Relaxed structures from a DFT study of HCOOH adsorbed on a free sheet of graphene

They can include metastable forms and reference structures, such as a clean host or a free molecule. Learned potentials proposed many of the starting structures, and made any amorphous part.

A slab (C51H2O2), relaxed in r2SCAN+rVV10 with the first atom held:
55
Lattice="12.2736 0 0 -6.1368 10.6293 0 0 0 17" pbc="T T F"
C 0 0 5.001
C 2.455 0 5.006
C 4.91 0 5.007
C 7.365 0 5.004
C 9.819 0.001 4.999
C 0 1.417 4.995
C 2.455 1.417 5.005
C 4.91 1.417 5.007
C 7.365 1.417 5.001
C 9.819 1.417 4.991
C -1.228 2.125 4.987
C 1.227 2.126 5
C 3.682 2.126 5.007
C 6.138 2.126 5.004
C 8.592 2.125 4.993
C -1.226 3.541 4.983
C 1.228 3.543 4.999
C 3.683 3.543 5.006
C 6.137 3.542 5.004
C 8.591 3.541 4.99
C -2.455 4.25 4.984
C 0 4.251 4.991
C 2.455 4.252 5.004
C 4.91 4.252 5.007
C 7.365 4.251 4.999
C -2.454 5.669 4.993
C 0.001 5.669 4.997
C 2.455 5.669 5.005
C 4.91 5.669 5.007
C 7.364 5.669 5.002
C -3.683 6.378 5.002
C -1.226 6.378 4.997
C 1.228 6.378 5.003
C 3.682 6.378 5.007
C 6.137 6.378 5.006
C -3.682 7.795 5.006
C -1.227 7.796 5.004
C 1.228 7.795 5.006
C 3.682 7.795 5.007
C 6.137 7.795 5.007
C -4.91 8.504 5.007
C -2.454 8.504 5.006
C 0.001 8.504 5.006
C 2.455 8.504 5.006
C 4.909 8.504 5.006
C -4.909 9.921 5.005
C -2.454 9.921 5.007
C 0.001 9.921 5.007
C 2.455 9.921 5.004
C 4.91 9.921 5.002
H -2.043 4.904 7.3
O 10.025 2.698 8.027
O -1.581 4.851 8.156
C -1.675 3.588 8.592
H -1.144 3.488 9.549

A slab (C51H2O2), relaxed in r2SCAN+rVV10 with the first atom held:
55
Lattice="12.2736 0 0 -6.1368 10.6293 0 0 0 17" pbc="T T F"
C 0 0 5.001
C 2.455 0 5.003
C 4.91 0.001 5.006
C 7.364 0.001 5.008
C 9.819 0 5.005
C 0 1.417 5.001
C 2.455 1.417 4.996
C 4.91 1.418 5.001
C 7.364 1.418 5.007
C 9.819 1.418 5.006
C -1.227 2.126 5.004
C 1.227 2.125 4.996
C 3.683 2.127 4.993
C 6.137 2.127 5.003
C 8.592 2.127 5.008
C -1.228 3.544 5.006
C 1.227 3.544 4.993
C 3.684 3.544 4.984
C 6.137 3.544 4.998
C 8.591 3.544 5.008
C -2.455 4.253 5.008
C -0.001 4.253 5.002
C 2.456 4.254 4.984
C 4.91 4.253 4.989
C 7.364 4.253 5.004
C -2.455 5.67 5.009
C 0 5.67 5.003
C 2.456 5.671 4.991
C 4.91 5.67 4.992
C 7.364 5.67 5.004
C -3.682 6.378 5.008
C -1.228 6.378 5.008
C 1.228 6.379 4.999
C 3.683 6.378 4.992
C 6.136 6.378 5
C -3.682 7.795 5.007
C -1.227 7.796 5.009
C 1.228 7.796 5.005
C 3.683 7.795 5
C 6.137 7.795 5.002
C -4.91 8.504 5.005
C -2.455 8.504 5.008
C 0 8.504 5.008
C 2.455 8.504 5.004
C 4.91 8.504 5.002
C -4.909 9.921 5.003
C -2.454 9.921 5.006
C 0 9.921 5.008
C 2.455 9.921 5.007
C 4.91 9.921 5.003
H 2.113 3.601 7.291
O 3.909 4.892 8.023
O 2.362 3.254 8.167
C 3.401 3.975 8.607
H 3.721 3.6 9.589

A slab (C51H2O2), relaxed in r2SCAN+rVV10 with the first atom held:
55
Lattice="12.2736 0 0 -6.1368 10.6293 0 0 0 17" pbc="T T F"
C 0 0 5.001
C 2.455 0 4.995
C 4.91 0 4.991
C 7.365 0 4.991
C 9.819 0 4.996
C 0 1.417 4.999
C 2.455 1.417 4.996
C 4.91 1.417 4.99
C 7.365 1.417 4.987
C 9.819 1.417 4.992
C -1.227 2.126 4.993
C 1.228 2.125 4.997
C 3.683 2.125 4.992
C 6.138 2.126 4.985
C 8.592 2.126 4.984
C -1.227 3.543 4.987
C 1.228 3.543 4.993
C 3.683 3.542 4.989
C 6.138 3.543 4.978
C 8.592 3.543 4.974
C -2.455 4.25 4.977
C 0 4.251 4.989
C 2.455 4.251 4.991
C 4.91 4.251 4.983
C 7.365 4.25 4.969
C -2.453 5.667 4.973
C 0.001 5.668 4.987
C 2.455 5.668 4.99
C 4.91 5.668 4.982
C 7.364 5.667 4.965
C -3.681 6.375 4.967
C -1.227 6.376 4.982
C 1.228 6.377 4.99
C 3.682 6.377 4.988
C 6.137 6.377 4.975
C -3.681 7.795 4.978
C -1.226 7.794 4.985
C 1.228 7.794 4.99
C 3.683 7.794 4.991
C 6.137 7.794 4.984
C -4.91 8.504 4.986
C -2.453 8.504 4.986
C 0.001 8.503 4.99
C 2.455 8.503 4.992
C 4.909 8.503 4.992
C -4.909 9.921 4.996
C -2.454 9.921 4.991
C 0.001 9.92 4.991
C 2.455 9.92 4.993
C 4.91 9.92 4.998
H 8.202 7.031 7.294
O 8.352 4.816 8.002
O 7.714 6.978 8.136
C 7.775 5.709 8.559
H 7.215 5.606 9.499

A slab (C51H2O2), relaxed in r2SCAN+rVV10 with the first atom held:
55
Lattice="12.2736 0 0 -6.1368 10.6293 0 0 0 17" pbc="T T F"
C 0 0 5.001
C 2.455 0 4.992
C 7.365 0 4.976
C 9.819 0 4.99
C 0 1.417 4.997
C 2.454 1.417 4.989
C 4.91 1.417 4.971
C 7.367 1.417 4.967
C 9.819 1.417 4.985
C -1.228 2.126 4.99
C 1.227 2.126 4.992
C 3.681 2.126 4.978
C 6.139 2.126 4.96
C 8.592 2.126 4.972
C -1.228 3.543 4.986
C 1.227 3.543 4.988
C 3.682 3.543 4.975
C 6.138 3.544 4.959
C 8.592 3.542 4.97
C -2.455 4.251 4.979
C 0 4.251 4.987
C 2.454 4.252 4.983
C 4.91 4.252 4.968
C 7.365 4.252 4.965
C -2.455 5.668 4.981
C 0 5.668 4.985
C 2.455 5.669 4.983
C 4.91 5.669 4.978
C 7.365 5.668 4.975
C -3.682 6.377 4.982
C -1.228 6.377 4.985
C 1.227 6.377 4.985
C 3.682 6.377 4.984
C 6.137 6.377 4.981
C -3.682 7.794 4.988
C -1.227 7.794 4.985
C 1.228 7.794 4.985
C 3.682 7.795 4.988
C 6.137 7.794 4.99
C -4.909 8.503 4.993
C -2.455 8.502 4.988
C 0 8.503 4.984
C 2.455 8.503 4.987
C 4.91 8.503 4.993
C -4.909 9.92 4.998
C -2.455 9.92 4.988
C 0.001 9.92 4.98
C 2.455 9.92 4.985
C 4.91 9.921 4.997
C -1.227 10.627 4.98
H 5.339 2.15 7.284
O 7.38 3.018 7.994
O 5.166 2.601 8.129
C 6.325 3.12 8.555
H 6.164 3.656 9.501
